Relaxed point defects in V4AlC3 (P63/mmc)

Each is one defect in a periodic cell, named by the atoms that it adds and removes. Nearby atoms may have rearranged, and its site needn't be the most stable one. Unless it was free, the lattice is the bulk crystal's, which may come from another functional.

One C vacancy (Al18C53V72), relaxed in r2SCAN:
143
Lattice="-8.7199 0 0 4.3599 -7.5516 0 0 0 22.7133" pbc="T T T"
C -2.914 -5.047 0
C 0 -5.034 0.006
C 2.914 -5.047 0
C -1.446 -2.505 0
C 1.446 -2.505 0
C -5.828 0 0
C -2.892 0 0
V -1.468 -5.882 1.223
V 1.468 -5.882 1.223
V -5.829 -3.365 1.21
V -2.891 -3.365 1.21
V 0 -3.34 1.223
V -4.36 -0.821 1.21
V -4.36 -5.801 1.253
V -7.203 -0.876 1.253
V -1.516 -0.876 1.253
C -2.913 -6.716 2.426
C 0 -6.709 2.449
C 2.913 -6.716 2.426
C -4.36 -4.208 2.434
C -1.45 -4.197 2.449
C 1.45 -4.197 2.449
C -5.824 -1.672 2.434
C -2.896 -1.672 2.434
C 0 -1.671 2.426
V -1.45 -7.546 3.514
V 1.45 -7.546 3.514
V -2.9 -5.034 3.514
V 0 -5.034 3.506
V 2.9 -5.034 3.514
V -4.36 -2.517 3.485
V -1.45 -2.523 3.514
V 1.45 -2.523 3.514
V 0 0 3.473
Al -4.36 -5.878 5.671
Al -1.453 -5.873 5.676
Al 1.453 -5.873 5.676
Al -5.808 -3.353 5.673
Al -2.912 -3.353 5.673
Al 0 -3.357 5.676
Al -7.27 -0.837 5.671
Al -4.36 -0.845 5.673
Al -1.45 -0.837 5.671
V -2.907 -5.035 7.847
V 0 -5.034 7.847
V 2.907 -5.035 7.847
V -4.36 -2.517 7.846
V -1.453 -2.517 7.847
V 1.453 -2.517 7.847
V -5.814 0 7.847
V -2.906 0 7.847
V 0 0 7.846
C -2.907 -6.713 8.907
C 0 -6.713 8.907
C 2.907 -6.713 8.907
C -4.36 -4.196 8.907
C -1.454 -4.195 8.907
C 1.454 -4.195 8.907
C -5.813 -1.678 8.907
C -2.906 -1.678 8.907
C 0 -1.678 8.907
V -4.36 -5.874 10.123
V -1.453 -5.873 10.123
V 1.453 -5.873 10.123
V -5.813 -3.356 10.123
V -2.907 -3.356 10.123
V 0 -3.356 10.123
V -7.267 -0.839 10.123
V -4.36 -0.839 10.123
V -1.453 -0.839 10.123
C -2.907 -5.034 11.357
C 0 -5.034 11.357
C 2.907 -5.034 11.357
C -4.36 -2.517 11.356
C -1.453 -2.517 11.357
C 1.453 -2.517 11.357
C -5.813 0 11.357
C -2.907 0 11.357
C 0 0 11.357
V -2.907 -6.713 12.59
V 0 -6.713 12.591
V 2.907 -6.713 12.59
V -4.36 -4.195 12.59
V -1.453 -4.195 12.591
V 1.453 -4.195 12.591
V -5.813 -1.678 12.59
V -2.907 -1.678 12.59
V 0 -1.678 12.59
C -4.36 -5.874 13.806
C -1.454 -5.874 13.806
C 1.454 -5.874 13.806
C -5.814 -3.356 13.806
C -2.906 -3.356 13.806
C 0 -3.356 13.806
C -7.267 -0.839 13.806
C -4.36 -0.839 13.806
C -1.453 -0.839 13.806
V -2.907 -5.035 14.867
V 0 -5.034 14.867
V 2.907 -5.035 14.867
V -4.36 -2.517 14.866
V -1.453 -2.517 14.867
V 1.453 -2.517 14.867
V -5.814 0 14.867
V -2.906 0 14.867
V 0 0 14.867
Al -2.91 -6.715 17.042
Al 0 -6.707 17.041
Al 2.91 -6.715 17.042
Al -4.36 -4.195 17.037
Al -1.448 -4.198 17.041
Al 1.448 -4.198 17.041
Al -5.813 -1.678 17.037
Al -2.907 -1.678 17.037
Al 0 -1.674 17.042
V -5.81 -5.029 19.199
V -2.91 -5.029 19.199
V 0 -5.034 19.228
V -7.26 -2.517 19.199
V -4.36 -2.517 19.207
V -1.46 -2.517 19.199
V -5.81 -0.006 19.199
V -2.91 -0.006 19.199
V 0 0 19.241
C -4.36 -5.88 20.287
C -1.464 -5.88 20.28
C 1.464 -5.88 20.28
C -5.81 -3.355 20.265
C -2.91 -3.355 20.265
C 0 -3.344 20.28
C -7.273 -0.836 20.287
C -4.36 -0.843 20.265
C -1.447 -0.836 20.287
V -2.844 -6.676 21.46
V 0 -6.731 21.503
V 2.844 -6.676 21.46
V -4.36 -4.212 21.49
V -1.469 -4.186 21.503
V 1.469 -4.186 21.503
V 0 -1.751 21.46
V -5.828 -1.67 21.49
V -2.892 -1.67 21.49
C -4.36 -2.517 22.707

One V vacancy (Al18C54V71), relaxed in r2SCAN:
143
Lattice="-8.7199 0 0 4.3599 -7.5516 0 0 0 22.7133" pbc="T T T"
C -2.905 -5.033 0.004
C 2.905 -5.033 0.004
C -4.36 -2.517 0.013
C -1.454 -2.519 0.004
C 1.454 -2.519 0.004
C -5.811 0 0.004
C -2.909 0 0.004
C 0 0 0.026
V -1.433 -5.862 1.208
V 1.433 -5.862 1.208
V -5.817 -3.358 1.246
V -2.903 -3.358 1.246
V 0 -3.38 1.208
V -4.36 -0.835 1.246
V -4.36 -5.902 1.276
V -7.291 -0.825 1.276
V -1.428 -0.825 1.276
C -2.892 -6.704 2.46
C 0 -6.71 2.45
C 2.892 -6.704 2.46
C -4.36 -4.21 2.465
C -1.451 -4.196 2.45
C 1.451 -4.196 2.45
C -5.826 -1.671 2.465
C -2.894 -1.671 2.465
C 0 -1.695 2.46
V -1.469 -7.534 3.498
V 1.469 -7.534 3.498
V -2.899 -5.057 3.498
V 2.899 -5.057 3.498
V 0 -5.034 3.506
V -4.36 -2.517 3.512
V -1.43 -2.513 3.498
V 1.43 -2.513 3.498
Al -4.36 -5.908 5.651
Al -1.472 -5.884 5.664
Al 1.472 -5.884 5.664
Al -5.819 -3.36 5.676
Al -2.901 -3.36 5.676
Al 0 -3.335 5.664
Al -7.297 -0.822 5.651
Al -4.36 -0.832 5.676
Al -1.423 -0.822 5.651
V -2.905 -5.031 7.847
V 0 -5.034 7.837
V 2.905 -5.031 7.847
V -4.36 -2.517 7.837
V -1.455 -2.521 7.847
V 1.455 -2.521 7.847
V -5.809 0 7.847
V -2.911 0 7.847
V 0 0 7.819
C -2.908 -6.713 8.898
C 0 -6.712 8.904
C 2.908 -6.713 8.898
C -4.36 -4.194 8.903
C -1.452 -4.196 8.904
C 1.452 -4.196 8.904
C -5.812 -1.679 8.903
C -2.908 -1.679 8.903
C 0 -1.677 8.898
V -4.36 -5.875 10.114
V -1.452 -5.872 10.119
V 1.452 -5.872 10.119
V -5.813 -3.356 10.12
V -2.907 -3.356 10.12
V 0 -3.358 10.119
V -7.268 -0.838 10.114
V -4.36 -0.84 10.12
V -1.452 -0.838 10.114
C -2.907 -5.035 11.353
C 0 -5.034 11.353
C 2.907 -5.035 11.353
C -4.36 -2.517 11.352
C -1.453 -2.517 11.353
C 1.453 -2.517 11.353
C -5.814 0 11.353
C -2.906 0 11.353
C 0 0 11.35
V -2.906 -6.712 12.585
V 0 -6.712 12.587
V 2.906 -6.712 12.585
V -4.36 -4.196 12.586
V -1.453 -4.195 12.587
V 1.453 -4.195 12.587
V -5.814 -1.678 12.586
V -2.906 -1.678 12.586
V 0 -1.679 12.585
C -4.36 -5.874 13.801
C -1.454 -5.874 13.802
C 1.454 -5.874 13.802
C -5.813 -3.356 13.802
C -2.907 -3.356 13.802
C 0 -3.356 13.802
C -7.267 -0.839 13.801
C -4.36 -0.839 13.802
C -1.453 -0.839 13.801
V -2.907 -5.034 14.863
V 0 -5.034 14.864
V 2.907 -5.034 14.863
V -4.36 -2.517 14.862
V -1.453 -2.517 14.863
V 1.453 -2.517 14.863
V -5.813 0 14.863
V -2.906 0 14.863
V 0 0 14.862
Al -2.907 -6.713 17.037
Al 0 -6.714 17.037
Al 2.907 -6.713 17.037
Al -4.36 -4.194 17.036
Al -1.454 -4.195 17.037
Al 1.454 -4.195 17.037
Al -5.812 -1.679 17.036
Al -2.908 -1.679 17.036
Al 0 -1.677 17.037
V -5.81 -5.033 19.21
V -2.91 -5.033 19.21
V 0 -5.034 19.204
V -7.264 -2.515 19.21
V -4.36 -2.517 19.216
V -1.456 -2.515 19.21
V -5.814 -0.003 19.21
V -2.906 -0.003 19.21
V 0 0 19.211
C -4.36 -5.875 20.277
C -1.455 -5.874 20.269
C 1.455 -5.874 20.269
C -5.814 -3.357 20.273
C -2.906 -3.357 20.273
C 0 -3.355 20.269
C -7.268 -0.838 20.277
C -4.36 -0.838 20.273
C -1.452 -0.838 20.277
V -2.908 -6.713 21.494
V 0 -6.709 21.49
V 2.908 -6.713 21.494
V -4.36 -4.204 21.503
V -1.45 -4.197 21.49
V 1.45 -4.197 21.49
V -5.82 -1.674 21.503
V -2.899 -1.674 21.503
V 0 -1.677 21.494
C 0 -5.034 22.7

One Al vacancy (Al17C54V72), relaxed in r2SCAN:
143
Lattice="-8.7199 0 0 4.3599 -7.5516 0 0 0 22.7133" pbc="T T T"
C 4.36 -7.551 0.01
C -2.907 -5.035 0.01
C 0 -5.033 0.01
C 2.907 -5.035 0.01
C -4.36 -2.517 0.007
C -1.452 -2.518 0.01
C 1.452 -2.518 0.01
C -5.813 0 0.007
C -2.907 0 0.007
V -1.453 -5.874 1.242
V 1.453 -5.874 1.242
V -5.813 -3.356 1.242
V -2.907 -3.356 1.242
V -7.266 -0.839 1.242
V -4.36 -0.839 1.244
V -1.454 -0.839 1.242
V -4.36 -5.873 1.254
V 0 -3.356 1.252
C -2.905 -6.713 2.469
C 0 -6.71 2.456
C 2.905 -6.713 2.469
C -4.36 -4.194 2.469
C -1.463 -4.201 2.467
C 1.463 -4.201 2.467
C -5.815 -1.679 2.456
C -2.905 -1.679 2.456
C 0 -1.667 2.467
V -2.894 -5.027 3.513
V 0 -5.037 3.52
V 2.894 -5.027 3.513
V -7.264 -2.516 3.52
V -4.36 -2.516 3.517
V -1.456 -2.516 3.52
V -5.812 -0.001 3.517
V -2.908 -0.001 3.517
V 0 -0.014 3.513
Al -1.508 -5.872 5.678
Al 1.508 -5.872 5.678
Al -5.788 -3.404 5.678
Al -2.932 -3.404 5.678
Al 0 -3.356 5.678
Al -7.295 -0.793 5.678
Al -4.36 -0.839 5.678
Al -1.425 -0.793 5.678
V -2.894 -5.027 7.844
V 0 -5.037 7.837
V 2.894 -5.027 7.844
V -7.264 -2.516 7.837
V -4.36 -2.516 7.84
V -1.456 -2.516 7.837
V -5.812 -0.001 7.84
V -2.908 -0.001 7.84
V 0 -0.014 7.844
C -2.905 -6.713 8.888
C 0 -6.71 8.901
C 2.905 -6.713 8.888
C -4.36 -4.194 8.888
C -1.463 -4.201 8.89
C 1.463 -4.201 8.89
C -5.815 -1.679 8.901
C -2.905 -1.679 8.901
C 0 -1.667 8.89
V -4.36 -5.873 10.103
V -1.453 -5.874 10.115
V 1.453 -5.874 10.115
V -5.813 -3.356 10.115
V -2.907 -3.356 10.115
V 0 -3.356 10.105
V -7.266 -0.839 10.115
V -4.36 -0.839 10.113
V -1.454 -0.839 10.115
C 4.36 -7.551 11.347
C -2.907 -5.035 11.347
C 0 -5.033 11.347
C 2.907 -5.035 11.347
C -4.36 -2.517 11.349
C -1.452 -2.518 11.347
C 1.452 -2.518 11.347
C -5.813 0 11.349
C -2.907 0 11.349
V -2.907 -6.712 12.58
V 0 -6.712 12.58
V 2.907 -6.712 12.58
V -4.36 -4.195 12.58
V -1.453 -4.195 12.579
V 1.453 -4.195 12.579
V -5.814 -1.678 12.58
V -2.906 -1.678 12.58
V 0 -1.679 12.579
C -4.36 -5.873 13.797
C -1.453 -5.873 13.797
C 1.453 -5.873 13.797
C -5.813 -3.357 13.797
C -2.906 -3.357 13.797
C 0 -3.356 13.797
C -7.267 -0.839 13.797
C -4.36 -0.839 13.797
C -1.453 -0.839 13.797
V -2.907 -5.035 14.859
V 0 -5.034 14.859
V 2.907 -5.035 14.859
V -4.36 -2.517 14.86
V -1.453 -2.517 14.859
V 1.453 -2.517 14.859
V -5.813 0 14.86
V -2.907 0 14.86
V 0 0 14.859
Al -2.907 -6.713 17.035
Al 0 -6.713 17.035
Al 2.907 -6.713 17.035
Al -4.36 -4.195 17.035
Al -1.453 -4.195 17.035
Al 1.453 -4.195 17.035
Al -5.813 -1.678 17.035
Al -2.907 -1.678 17.035
Al 0 -1.678 17.035
V -2.907 -5.035 19.211
V 0 -5.034 19.211
V 2.907 -5.035 19.211
V -4.36 -2.517 19.21
V -1.453 -2.517 19.211
V 1.453 -2.517 19.211
V -5.813 0 19.21
V -2.907 0 19.21
V 0 0 19.211
C -4.36 -5.873 20.273
C -1.453 -5.873 20.273
C 1.453 -5.873 20.273
C -5.813 -3.357 20.273
C -2.906 -3.357 20.273
C 0 -3.356 20.273
C -7.267 -0.839 20.273
C -4.36 -0.839 20.273
C -1.453 -0.839 20.273
V -2.907 -6.712 21.49
V 0 -6.712 21.49
V 2.907 -6.712 21.49
V -4.36 -4.195 21.49
V -1.453 -4.195 21.491
V 1.453 -4.195 21.491
V -5.814 -1.678 21.49
V -2.906 -1.678 21.49
V 0 -1.679 21.491
